Relaxed structures from a DFT study of S on Si's site at the stacking fault (4,1) on (0001) in SiC (P63mc); 4H polytype

They can include metastable forms, forms that only their symmetry keeps from distorting, and reference structures, such as a clean host or a free molecule. Many lattices were held, and may come from another functional. Learned potentials proposed many of the starting structures, and made any amorphous part.

A periodic cell with the fault and a point defect at one site (108 C, 1 S and 107 Si atoms), relaxed in r2SCAN:
216
Lattice="9.2277 -5.3276 0 0 10.6552 0 0 0 22.6585" pbc="T T T"
Si 4.614 -2.663 0.002
Si 7.69 -2.663 0.002
Si 0 0.001 0.002
Si 3.076 0.001 0.001
Si 6.152 0.001 0.002
Si 1.538 2.665 0.002
Si 4.614 2.664 0.002
Si 7.69 2.664 0.002
Si 0.001 5.329 0.002
Si 3.077 5.328 0.002
Si 6.152 5.328 0.002
Si 1.538 7.992 0.002
C 4.616 -2.665 1.895
C 7.693 -2.665 1.895
C 0.003 -0.001 1.895
C 3.078 -0.001 1.894
C 6.154 -0.001 1.895
C 1.541 2.663 1.894
C 4.617 2.662 1.894
C 7.693 2.662 1.895
C 0.004 5.327 1.895
C 3.079 5.326 1.895
C 6.155 5.326 1.894
C 1.541 7.99 1.895
Si 6.155 -3.554 2.519
Si 1.541 -0.889 2.52
Si 4.617 -0.889 2.519
Si 7.694 -0.889 2.519
Si 0.004 1.775 2.519
Si 3.079 1.775 2.519
Si 6.155 1.775 2.52
Si 1.542 4.438 2.52
Si 4.617 4.438 2.52
Si 7.693 4.438 2.52
Si 0.004 7.102 2.52
Si 3.079 7.102 2.52
C 6.158 -3.556 4.404
C 1.544 -0.891 4.406
C 4.62 -0.891 4.405
C 7.697 -0.89 4.405
C 0.006 1.773 4.406
C 3.082 1.773 4.406
C 6.158 1.774 4.406
C 1.544 4.437 4.407
C 4.62 4.436 4.407
C 7.696 4.437 4.407
C 0.007 7.101 4.407
C 3.081 7.1 4.406
Si 7.697 -4.443 5.037
Si 3.083 -1.78 5.037
Si 6.16 -1.78 5.034
Si 1.545 0.885 5.037
Si 4.621 0.885 5.037
Si 7.696 0.886 5.038
Si 0.007 3.549 5.037
Si 3.083 3.548 5.039
Si 6.159 3.549 5.04
Si 1.545 6.211 5.04
Si 4.62 6.212 5.038
Si 0.007 8.877 5.04
C 7.7 -4.444 6.931
C 3.087 -1.782 6.928
C 6.166 -1.782 6.922
C 1.548 0.883 6.93
C 4.626 0.883 6.928
C 7.7 0.884 6.931
C 0.01 3.546 6.931
C 3.086 3.545 6.933
C 6.164 3.549 6.936
C 1.547 6.209 6.935
C 4.623 6.211 6.93
C 0.012 8.876 6.934
Si 6.161 -3.556 7.554
Si 1.554 -0.892 7.557
Si 4.63 -0.896 7.552
Si 7.699 -0.892 7.554
Si 0.011 1.771 7.551
Si 3.089 1.766 7.557
Si 6.162 1.771 7.558
Si 1.548 4.431 7.559
Si 4.624 4.436 7.558
Si 7.703 4.437 7.559
Si 0.01 7.099 7.558
Si 3.086 7.099 7.558
C 6.162 -3.558 9.439
C 1.559 -0.892 9.443
C 4.635 -0.899 9.422
C 7.702 -0.892 9.439
C 0.011 1.771 9.447
C 3.092 1.762 9.443
C 6.164 1.773 9.445
C 4.625 4.435 9.444
C 0.011 7.099 9.444
C 3.085 7.097 9.445
C 1.546 4.427 9.457
C 7.706 4.441 9.457
Si 0.032 -0.005 10.047
Si 1.56 2.639 10.047
Si 4.625 -2.666 10.07
Si 7.691 -2.663 10.068
Si 3.104 -0.015 10.102
Si 6.161 -0.008 10.071
Si 4.623 2.657 10.072
Si 7.702 2.661 10.071
Si 0.006 5.324 10.074
Si 3.086 5.321 10.071
Si 6.159 5.327 10.074
Si 1.55 7.99 10.072
C 3.17 -0.052 11.921
C 7.676 -2.654 11.951
C 6.179 0.009 11.958
C 1.513 2.7 11.963
C 4.625 2.654 11.958
C 7.702 2.682 11.959
C 0.002 5.341 11.961
C 3.069 5.31 11.959
C 6.143 5.323 11.961
C 9.185 5.334 11.963
C 1.553 7.989 11.958
C 4.621 7.967 11.958
Si 7.65 -4.412 12.602
Si 6.141 -1.767 12.575
Si 9.185 -1.752 12.601
Si 3.094 -1.749 12.561
Si 4.602 0.861 12.561
Si 7.696 0.898 12.582
Si 3.109 3.541 12.588
Si 6.155 3.552 12.584
Si 1.543 6.216 12.583
Si 4.61 6.208 12.582
Si 0.028 8.859 12.588
S 1.098 1.144 12.763
C 3.079 -1.776 14.462
C 6.147 -1.771 14.47
C 9.216 -1.754 14.483
C 1.507 0.908 14.501
C 4.617 0.889 14.462
C 7.689 0.898 14.472
C 3.071 3.551 14.468
C 6.15 3.554 14.472
C 1.537 6.219 14.471
C 4.606 6.214 14.471
C 7.667 6.219 14.484
C 0 8.887 14.468
Si 9.18 -3.522 15.114
Si 4.608 -0.883 15.096
Si 7.677 -0.873 15.107
Si 3.102 1.781 15.088
Si 6.149 1.779 15.097
Si 9.226 1.777 15.102
Si 1.53 4.448 15.105
Si 4.614 4.443 15.102
Si 7.68 4.445 15.105
Si 3.074 7.107 15.096
Si 6.134 7.11 15.108
Si 1.548 9.744 15.088
C 6.142 -3.546 16.999
C 9.211 -3.54 17.004
C 1.532 -0.874 16.98
C 4.61 -0.884 16.992
C 7.682 -0.88 16.999
C 3.063 1.777 16.98
C 6.145 1.781 16.993
C 9.223 1.782 16.994
C 1.533 4.445 16.996
C 4.608 4.443 16.994
C 7.685 4.445 16.996
C 3.07 7.11 16.992
Si 7.679 -4.434 17.63
Si 3.073 -1.769 17.619
Si 6.145 -1.77 17.627
Si 9.22 -1.767 17.63
Si 1.525 0.897 17.621
Si 4.608 0.89 17.619
Si 7.683 0.895 17.625
Si 3.069 3.556 17.621
Si 6.146 3.555 17.624
Si 9.222 3.558 17.621
Si 1.534 6.222 17.624
Si 4.606 6.221 17.625
C 7.685 -4.437 19.52
C 3.072 -1.772 19.513
C 6.149 -1.772 19.519
C 9.224 -1.77 19.521
C 1.534 0.891 19.513
C 4.609 0.892 19.513
C 7.687 0.893 19.518
C 3.073 3.553 19.514
C 6.149 3.555 19.517
C 9.226 3.556 19.514
C 1.535 6.219 19.516
C 4.61 6.218 19.518
Si 6.148 -3.549 20.144
Si 9.224 -3.548 20.142
Si 1.536 -0.884 20.141
Si 4.611 -0.885 20.141
Si 7.687 -0.884 20.144
Si 3.072 1.778 20.141
Si 6.149 1.779 20.141
Si 9.226 1.78 20.142
Si 1.536 4.443 20.142
Si 4.611 4.442 20.142
Si 7.687 4.443 20.142
Si 3.073 7.107 20.141
C 6.151 -3.551 22.03
C 1.538 -0.887 22.028
C 4.613 -0.887 22.027
C 7.69 -0.886 22.03
C 0 1.777 22.028
C 3.075 1.776 22.027
C 6.151 1.776 22.028
C 1.539 4.441 22.028
C 4.613 4.44 22.028
C 7.69 4.44 22.029
C 0 7.105 22.028
C 3.076 7.105 22.028

A periodic cell with the fault and a point defect at one site (108 C, 1 S and 107 Si atoms), relaxed in r2SCAN:
216
Lattice="9.2277 -5.3276 0 0 10.6552 0 0 0 22.6585" pbc="T T T"
Si 4.613 -2.664 0.003
Si 7.689 -2.664 0.002
Si -0.001 0 0.002
Si 3.075 0 0.002
Si 6.151 0 0.003
Si 9.227 0 0.003
Si 1.537 2.663 0.002
Si 4.613 2.664 0.002
Si 7.689 2.664 0.003
Si 3.075 5.327 0.003
Si 6.151 5.328 0.003
Si 1.537 7.991 0.002
C 9.226 -5.328 1.895
C 7.688 -2.664 1.895
C 3.075 0 1.895
C 6.151 0 1.895
C 9.226 0 1.896
C 1.537 2.664 1.895
C 4.613 2.664 1.895
C 7.689 2.664 1.895
C 3.075 5.327 1.896
C 6.151 5.328 1.896
C 1.537 7.991 1.895
C 4.612 7.991 1.895
Si 6.15 -3.552 2.516
Si 9.226 -3.552 2.515
Si 1.537 -0.888 2.515
Si 4.613 -0.888 2.515
Si 7.688 -0.888 2.516
Si 3.075 1.776 2.515
Si 6.151 1.776 2.516
Si 9.226 1.775 2.516
Si 1.537 4.44 2.515
Si 4.613 4.44 2.516
Si 7.688 4.44 2.515
Si 3.075 7.103 2.516
C 9.226 -3.551 4.403
C 4.613 -0.888 4.402
C 7.688 -0.887 4.403
C 3.075 1.776 4.403
C 6.151 1.776 4.403
C 9.226 1.776 4.403
C 1.537 4.441 4.402
C 4.613 4.44 4.403
C 7.687 4.439 4.402
C 3.075 7.103 4.403
C 6.15 7.103 4.403
C 1.537 9.767 4.403
Si 6.152 -1.777 5.03
Si 9.226 -1.774 5.029
Si 1.536 0.888 5.029
Si 4.614 0.888 5.029
Si 7.688 0.888 5.033
Si 3.075 3.554 5.029
Si 6.149 3.551 5.03
Si 9.225 3.551 5.029
Si 1.536 6.218 5.03
Si 4.612 6.216 5.033
Si 7.687 6.215 5.029
Si 3.076 8.878 5.029
C 3.077 -1.777 6.921
C 6.154 -1.777 6.923
C 9.226 -1.772 6.921
C 1.536 0.889 6.923
C 4.615 0.887 6.921
C 7.688 0.888 6.929
C 3.075 3.556 6.922
C 6.147 3.55 6.923
C 9.223 3.55 6.922
C 1.536 6.22 6.923
C 4.612 6.216 6.929
C 7.685 6.214 6.921
Si 6.151 -3.551 7.55
Si 9.221 -3.548 7.535
Si 4.617 -0.89 7.54
Si 7.688 -0.888 7.55
Si 3.079 1.78 7.535
Si 6.15 1.776 7.55
Si 9.226 1.777 7.55
Si 1.536 4.446 7.539
Si 4.612 4.44 7.55
Si 7.683 4.437 7.54
Si 3.074 7.104 7.55
Si 1.536 9.762 7.535
C 6.148 -3.55 9.442
C 9.214 -3.544 9.42
C 4.618 -0.89 9.424
C 7.687 -0.886 9.442
C 3.086 1.784 9.42
C 6.152 1.778 9.442
C 9.226 1.775 9.442
C 1.536 4.447 9.424
C 4.614 4.442 9.442
C 7.683 4.438 9.424
C 3.075 7.102 9.442
C 1.537 9.755 9.42
Si 0.001 0.002 10.012
Si 3.072 0.003 10.012
Si 1.536 2.662 10.012
Si 4.609 -2.66 10.063
Si 7.684 -2.661 10.062
Si 6.147 0.003 10.063
Si 9.226 -0.003 10.064
Si 4.616 2.667 10.062
Si 7.692 2.667 10.063
Si 3.074 5.325 10.063
Si 6.154 5.33 10.063
Si 1.537 7.988 10.062
C 3.094 -0.009 11.912
C 1.536 2.686 11.912
C 9.208 5.318 11.912
C 4.604 -2.652 11.956
C 7.689 -2.664 11.959
C 6.137 0.003 11.956
S 1.537 0.889 12.037
C 4.611 2.665 11.959
C 7.697 2.676 11.956
C 0.004 5.315 11.956
C 3.069 5.316 11.956
C 6.164 5.331 11.956
C 1.537 7.993 11.959
Si 7.682 -4.422 12.616
Si 6.144 -1.771 12.595
Si 9.208 -1.779 12.616
Si 4.619 0.907 12.617
Si 7.689 0.889 12.59
Si 3.092 3.549 12.616
Si 6.156 3.556 12.594
Si 1.536 6.209 12.594
Si 4.613 6.217 12.59
Si 0.011 8.867 12.616
Si 3.062 8.867 12.617
C 7.693 -4.436 14.485
C 3.07 -1.772 14.485
C 6.149 -1.774 14.477
C 9.226 -1.781 14.485
C 4.608 0.892 14.485
C 7.689 0.889 14.474
C 3.075 3.547 14.485
C 6.153 3.554 14.477
C 1.537 6.214 14.477
C 4.612 6.216 14.474
C 0.004 8.883 14.484
C 1.537 0.889 14.598
Si 6.153 -3.55 15.113
Si 4.608 -0.884 15.113
Si 7.689 -0.89 15.113
Si 1.537 -0.85 15.121
Si 0.031 1.758 15.121
Si 3.043 1.758 15.121
Si 6.149 1.778 15.113
Si 1.537 4.435 15.113
Si 4.612 4.438 15.113
Si 7.694 4.443 15.113
Si 0.001 7.106 15.113
Si 3.073 7.106 15.113
C 6.148 -3.55 17.002
C 9.212 -3.543 17.022
C 4.611 -0.886 17.003
C 7.686 -0.886 17.002
C 3.09 1.785 17.022
C 6.154 1.778 17.002
C 9.226 1.773 17.002
C 1.537 4.437 17.003
C 4.615 4.442 17.002
C 7.691 4.442 17.003
C 3.076 7.101 17.002
C 1.537 9.751 17.022
Si 7.689 -4.435 17.637
Si 6.148 -1.774 17.631
Si 9.223 -1.777 17.637
Si 1.537 0.888 17.618
Si 4.613 0.893 17.637
Si 7.689 0.888 17.631
Si 3.079 3.55 17.637
Si 6.153 3.554 17.631
Si 1.537 6.213 17.631
Si 4.613 6.216 17.631
Si 0.003 8.878 17.637
Si 3.072 8.877 17.637
C 3.078 -1.777 19.528
C 6.152 -1.776 19.524
C 1.537 0.888 19.522
C 4.616 0.886 19.528
C 7.689 0.888 19.523
C -0.001 3.556 19.528
C 3.075 3.555 19.528
C 6.15 3.551 19.524
C 9.224 3.55 19.528
C 1.537 6.217 19.524
C 4.613 6.216 19.524
C 7.686 6.214 19.528
Si 1.537 -0.886 20.144
Si 4.614 -0.888 20.148
Si 7.689 -0.887 20.147
Si 0 1.775 20.144
Si 3.073 1.775 20.144
Si 6.151 1.776 20.147
Si 9.226 1.776 20.147
Si 1.537 4.441 20.148
Si 4.612 4.44 20.147
Si 7.687 4.439 20.148
Si 3.075 7.104 20.147
Si 6.151 7.103 20.147
C 6.15 -3.552 22.033
C 9.226 -3.552 22.032
C 1.537 -0.888 22.032
C 4.613 -0.888 22.034
C 7.688 -0.888 22.033
C 3.075 1.776 22.032
C 6.151 1.776 22.034
C 9.227 1.775 22.033
C 1.537 4.44 22.035
C 4.613 4.44 22.033
C 7.688 4.439 22.035
C 3.075 7.103 22.033

A periodic cell with the fault and a point defect at one site (108 C, 1 S and 107 Si atoms), relaxed in r2SCAN:
216
Lattice="9.2277 -5.3276 0 0 10.6552 0 0 0 22.6585" pbc="T T T"
Si 7.684 -2.666 0
Si 3.071 -0.003 0
Si 6.146 -0.004 0
Si 9.222 -0.003 0
Si 1.532 2.661 0
Si 4.608 2.661 0
Si 7.684 2.661 -0.001
Si 3.07 5.326 0
Si 6.146 5.325 -0.001
Si 9.223 5.325 0
Si 1.533 7.989 0
Si 4.608 7.988 0
C 7.681 -2.668 1.894
C 3.067 -0.005 1.894
C 6.143 -0.006 1.893
C 9.218 -0.004 1.893
C 1.529 2.66 1.894
C 4.605 2.659 1.892
C 7.681 2.659 1.891
C 3.065 5.324 1.893
C 6.142 5.324 1.891
C 9.219 5.323 1.893
C 1.529 7.987 1.894
C 4.605 7.986 1.893
Si 9.218 -3.557 2.518
Si 4.604 -0.894 2.518
Si 7.681 -0.893 2.519
Si 3.067 1.771 2.517
Si 6.143 1.77 2.516
Si 9.218 1.771 2.518
Si 1.527 4.435 2.518
Si 4.603 4.436 2.516
Si 7.679 4.434 2.516
Si 3.066 7.1 2.519
Si 6.142 7.098 2.518
Si 1.528 9.762 2.518
C 9.214 -3.56 4.407
C 4.6 -0.896 4.406
C 7.679 -0.896 4.408
C 3.064 1.769 4.405
C 6.139 1.766 4.399
C 9.214 1.77 4.404
C 1.524 4.433 4.406
C 4.598 4.435 4.399
C 7.673 4.431 4.4
C 3.063 7.099 4.408
C 6.139 7.096 4.404
C 1.523 9.761 4.407
Si 6.139 -1.784 5.038
Si 9.216 -1.786 5.039
Si 1.525 0.881 5.033
Si 4.603 0.88 5.035
Si 7.677 0.881 5.037
Si 3.063 3.547 5.035
Si 6.133 3.542 5.032
Si 9.208 3.545 5.037
Si 1.524 6.21 5.038
Si 4.601 6.209 5.037
Si 7.673 6.202 5.037
Si 3.061 8.875 5.039
C 6.137 -1.785 6.93
C 9.216 -1.792 6.943
C 1.525 0.88 6.934
C 4.6 0.877 6.926
C 7.677 0.877 6.93
C 3.06 3.546 6.926
C 6.126 3.537 6.908
C 9.202 3.544 6.928
C 1.522 6.208 6.93
C 4.598 6.21 6.93
C 7.67 6.198 6.928
C 3.056 8.878 6.943
Si 9.203 -3.58 7.531
Si 1.501 9.76 7.531
Si 4.604 -0.893 7.559
Si 7.676 -0.898 7.554
Si 3.072 1.774 7.552
Si 6.137 1.77 7.555
Si 9.211 1.771 7.556
Si 1.529 4.434 7.559
Si 4.601 4.43 7.555
Si 7.657 4.421 7.588
Si 3.06 7.097 7.554
Si 6.139 7.092 7.556
C 1.576 -0.885 9.447
C 4.62 -0.898 9.445
C 7.693 -0.91 9.442
C 6.142 1.747 9.441
C 0.021 1.807 9.447
C 3.087 1.782 9.435
C 9.208 1.77 9.441
C 1.532 4.449 9.445
C 4.584 4.445 9.441
C 7.593 4.384 9.407
C 3.059 7.117 9.442
C 6.137 7.09 9.441
Si 7.668 2.688 10.047
Si 6.161 5.297 10.047
Si 7.653 -2.679 10.073
Si 3.113 0.023 10.086
Si 6.153 -0.012 10.067
Si 9.22 -0.004 10.068
Si 1.577 2.684 10.086
Si 4.623 2.669 10.059
Si 3.067 5.334 10.067
Si 1.507 7.967 10.073
Si 4.606 7.986 10.068
S 0.439 0.253 10.252
C 7.684 2.659 11.948
C 6.145 5.324 11.948
C 7.691 -2.67 11.953
C 0.027 0.015 11.989
C 3.096 -0.002 11.968
C 6.157 -0.005 11.956
C 9.225 0 11.956
C 1.546 2.682 11.968
C 4.616 2.664 11.955
C 3.074 5.333 11.956
C 1.534 7.995 11.953
C 4.613 7.989 11.956
Si 3.083 -1.776 12.584
Si 6.148 -1.776 12.581
Si 1.583 0.913 12.591
Si 4.628 0.89 12.587
Si 7.689 0.888 12.576
Si 9.214 3.524 12.569
Si 0.004 3.557 12.584
Si 3.085 3.562 12.587
Si 6.155 3.553 12.576
Si 1.536 6.212 12.581
Si 4.614 6.214 12.576
Si 7.659 6.216 12.569
C 7.702 -4.443 14.456
C 3.078 -1.776 14.469
C 6.155 -1.776 14.468
C 1.552 0.896 14.477
C 4.621 0.89 14.474
C 7.693 0.89 14.467
C 0.001 3.552 14.469
C 3.082 3.555 14.474
C 6.154 3.553 14.468
C 1.54 6.217 14.468
C 4.618 6.216 14.467
C 0.004 8.89 14.456
Si 6.156 -3.552 15.095
Si 1.544 -0.883 15.097
Si 4.617 -0.887 15.1
Si 7.692 -0.886 15.099
Si 0.008 1.778 15.097
Si 3.086 1.781 15.108
Si 6.157 1.778 15.102
Si 1.541 4.44 15.1
Si 4.619 4.442 15.102
Si 7.691 4.44 15.095
Si 0.002 7.106 15.095
Si 3.079 7.103 15.099
C 6.155 -3.553 16.988
C 1.539 -0.888 16.99
C 4.615 -0.888 16.992
C 7.69 -0.887 16.991
C 0.001 1.776 16.99
C 3.079 1.777 16.998
C 6.154 1.776 16.994
C 1.538 4.44 16.992
C 4.616 4.44 16.994
C 7.691 4.44 16.988
C 0.001 7.106 16.988
C 3.077 7.103 16.992
Si 7.691 -4.44 17.621
Si 3.076 -1.776 17.621
Si 6.153 -1.777 17.621
Si 1.539 0.888 17.622
Si 4.616 0.888 17.624
Si 7.691 0.889 17.621
Si 0 3.552 17.621
Si 3.077 3.553 17.624
Si 6.153 3.552 17.622
Si 1.538 6.216 17.621
Si 4.615 6.215 17.621
Si 0.001 8.88 17.621
C 6.15 -1.778 19.514
C 9.226 -1.777 19.514
C 1.536 0.887 19.514
C 4.613 0.886 19.516
C 7.689 0.887 19.514
C 3.074 3.551 19.516
C 6.151 3.551 19.515
C 9.226 3.551 19.514
C 1.536 6.215 19.514
C 4.613 6.215 19.514
C 7.688 6.214 19.514
C 3.074 8.879 19.514
Si 9.226 -3.553 20.14
Si 4.612 -0.89 20.14
Si 7.688 -0.889 20.139
Si 3.074 1.775 20.14
Si 6.15 1.774 20.14
Si 9.226 1.775 20.14
Si 1.535 4.439 20.14
Si 4.612 4.439 20.14
Si 7.688 4.438 20.14
Si 3.074 7.102 20.139
Si 6.15 7.102 20.14
Si 1.536 9.766 20.14
C 9.223 -3.554 22.027
C 4.609 -0.891 22.027
C 7.685 -0.89 22.026
C 3.071 1.774 22.027
C 6.147 1.773 22.027
C 9.223 1.774 22.026
C 1.533 4.438 22.027
C 4.609 4.438 22.027
C 7.685 4.438 22.026
C 3.071 7.101 22.026
C 6.147 7.102 22.026
C 1.533 9.765 22.027

A periodic cell with the fault and a point defect at one site (108 C, 1 S and 107 Si atoms), relaxed in r2SCAN:
216
Lattice="9.2277 -5.3276 0 0 10.6552 0 0 0 22.6585" pbc="T T T"
Si 4.615 -2.661 0.002
Si 7.69 -2.661 0.001
Si 0.001 0.003 0.002
Si 3.076 0.003 0.002
Si 6.152 0.003 0.002
Si 1.539 2.667 0.001
Si 4.614 2.667 0.002
Si 7.69 2.667 0.002
Si 0.001 5.331 0.002
Si 3.077 5.331 0.002
Si 6.153 5.33 0.002
Si 1.539 7.994 0.002
C 4.615 -2.658 1.895
C 7.69 -2.658 1.893
C 0.001 0.006 1.895
C 3.076 0.006 1.896
C 6.151 0.007 1.895
C 1.539 2.67 1.893
C 4.614 2.67 1.895
C 7.69 2.67 1.896
C 0.001 5.333 1.895
C 3.079 5.334 1.895
C 6.153 5.333 1.896
C 1.539 7.997 1.896
Si 6.153 -3.545 2.52
Si 1.539 -0.881 2.52
Si 4.614 -0.882 2.521
Si 7.689 -0.881 2.518
Si 0.001 1.783 2.518
Si 3.076 1.783 2.52
Si 6.152 1.783 2.52
Si 1.54 4.446 2.518
Si 4.616 4.446 2.521
Si 7.691 4.446 2.52
Si 0.001 7.109 2.52
Si 3.078 7.111 2.52
C 6.153 -3.542 4.407
C 1.538 -0.877 4.409
C 4.613 -0.879 4.41
C 7.687 -0.877 4.401
C 0.001 1.789 4.402
C 3.076 1.785 4.407
C 6.152 1.787 4.408
C 4.617 4.448 4.41
C 1.542 4.45 4.401
C 7.692 4.451 4.409
C 0.001 7.112 4.407
C 3.078 7.114 4.408
Si 7.695 -4.424 5.039
Si 3.074 -1.765 5.041
Si 6.153 -1.766 5.039
Si 1.535 0.904 5.039
Si 4.614 0.898 5.04
Si 7.689 0.896 5.037
Si 0.001 3.568 5.034
Si 3.077 3.561 5.039
Si 6.156 3.562 5.041
Si 1.541 6.224 5.037
Si 4.616 6.226 5.04
Si 0.001 8.889 5.035
C 7.697 -4.42 6.931
C 3.069 -1.763 6.946
C 6.15 -1.765 6.932
C 1.533 0.908 6.931
C 4.614 0.9 6.932
C 7.688 0.899 6.928
C 0.002 3.576 6.91
C 3.08 3.563 6.932
C 6.162 3.564 6.946
C 1.542 6.227 6.928
C 4.616 6.227 6.932
C 0.001 8.889 6.936
Si 1.527 -0.859 7.533
Si 7.704 4.469 7.533
Si 6.157 -3.541 7.558
Si 4.613 -0.876 7.557
Si 7.694 -0.878 7.557
Si 0.001 1.808 7.59
Si 3.074 1.787 7.558
Si 6.154 1.781 7.561
Si 1.537 4.45 7.557
Si 4.618 4.451 7.557
Si 0.001 7.102 7.554
Si 3.077 7.109 7.561
C 6.158 -3.538 9.443
C 4.595 -0.886 9.444
C 7.672 -0.87 9.443
C 3.073 1.79 9.443
C 6.142 1.77 9.447
C 0.001 1.883 9.409
C 4.636 4.442 9.444
C 7.675 4.4 9.449
C 1.559 4.457 9.443
C 0.002 7.086 9.437
C 3.089 7.098 9.447
C 1.557 9.727 9.449
Si 7.722 -2.662 10.049
Si 1.508 2.666 10.049
Si 4.616 -2.661 10.07
Si 3.083 0.034 10.075
Si 6.143 -0.001 10.069
Si 7.693 2.614 10.088
Si 4.615 2.667 10.07
Si 0.002 5.312 10.062
Si 3.088 5.327 10.069
Si 6.148 5.362 10.075
Si 1.537 7.942 10.088
S 0.002 10.146 10.253
C 7.69 -2.661 11.95
C 1.54 2.667 11.95
C 4.617 -2.666 11.958
C 3.072 -0.003 11.955
C 6.147 -0.006 11.958
C 7.679 2.642 11.97
C 4.614 2.661 11.958
C 0.001 5.321 11.957
C 3.084 5.321 11.958
C 6.159 5.324 11.955
C 1.551 7.97 11.97
C 0.002 10.619 11.991
Si 7.675 -4.418 12.571
Si 6.154 -1.78 12.578
Si 1.556 0.909 12.572
Si 4.617 0.886 12.583
Si 7.686 0.869 12.589
Si 0.001 3.544 12.578
Si 3.077 3.548 12.578
Si 6.15 3.541 12.586
Si 1.544 6.197 12.589
Si 4.613 6.214 12.583
Si 0.001 8.822 12.593
Si 3.08 8.869 12.586
C 6.154 -1.784 14.469
C 1.531 0.875 14.458
C 4.614 0.881 14.47
C 7.69 0.877 14.476
C 0.001 3.545 14.47
C 3.076 3.544 14.469
C 6.152 3.546 14.472
C 1.54 6.204 14.476
C 4.616 6.209 14.47
C 7.699 6.203 14.458
C 0.001 8.858 14.479
C 3.078 8.874 14.471
Si 4.616 -0.895 15.102
Si 7.691 -0.897 15.104
Si 0.001 1.771 15.097
Si 3.076 1.768 15.097
Si 6.153 1.769 15.102
Si 1.539 4.43 15.104
Si 4.614 4.433 15.102
Si 7.693 4.428 15.099
Si 0.001 7.088 15.11
Si 3.077 7.096 15.102
Si 6.155 7.096 15.097
Si 1.537 9.755 15.099
C 4.615 -0.892 16.994
C 7.691 -0.893 16.996
C 0.001 1.771 16.991
C 3.075 1.771 16.99
C 6.152 1.772 16.994
C 1.539 4.435 16.996
C 4.614 4.436 16.994
C 7.691 4.436 16.992
C 0.001 7.096 17
C 3.077 7.1 16.994
C 6.155 7.098 16.99
C 1.538 9.763 16.992
Si 6.153 -1.78 17.624
Si 1.538 0.884 17.623
Si 4.614 0.884 17.623
Si 7.69 0.883 17.626
Si 0.001 3.547 17.624
Si 3.076 3.547 17.624
Si 6.152 3.549 17.624
Si 1.54 6.211 17.626
Si 4.615 6.212 17.623
Si 7.692 6.211 17.623
Si 0.001 8.875 17.624
Si 3.077 8.876 17.624
C 7.691 -4.44 19.516
C 3.076 -1.776 19.516
C 6.152 -1.777 19.517
C 1.538 0.887 19.516
C 4.614 0.887 19.516
C 7.69 0.887 19.518
C 0.001 3.551 19.517
C 3.077 3.55 19.517
C 6.153 3.551 19.516
C 1.539 6.215 19.518
C 4.615 6.215 19.516
C 0.001 8.879 19.517
Si 6.153 -3.552 20.142
Si 1.538 -0.888 20.142
Si 4.614 -0.888 20.142
Si 7.69 -0.889 20.143
Si 0.001 1.775 20.142
Si 3.076 1.775 20.142
Si 6.152 1.776 20.142
Si 1.539 4.439 20.142
Si 4.615 4.439 20.142
Si 7.691 4.439 20.142
Si 0.001 7.103 20.142
Si 3.077 7.103 20.142
C 6.152 -3.55 22.028
C 1.539 -0.886 22.029
C 4.614 -0.886 22.028
C 7.69 -0.886 22.029
C 0.001 1.778 22.028
C 3.077 1.778 22.028
C 6.152 1.779 22.029
C 1.539 4.442 22.029
C 4.615 4.442 22.028
C 7.69 4.442 22.029
C 0.001 7.106 22.029
C 3.077 7.106 22.029
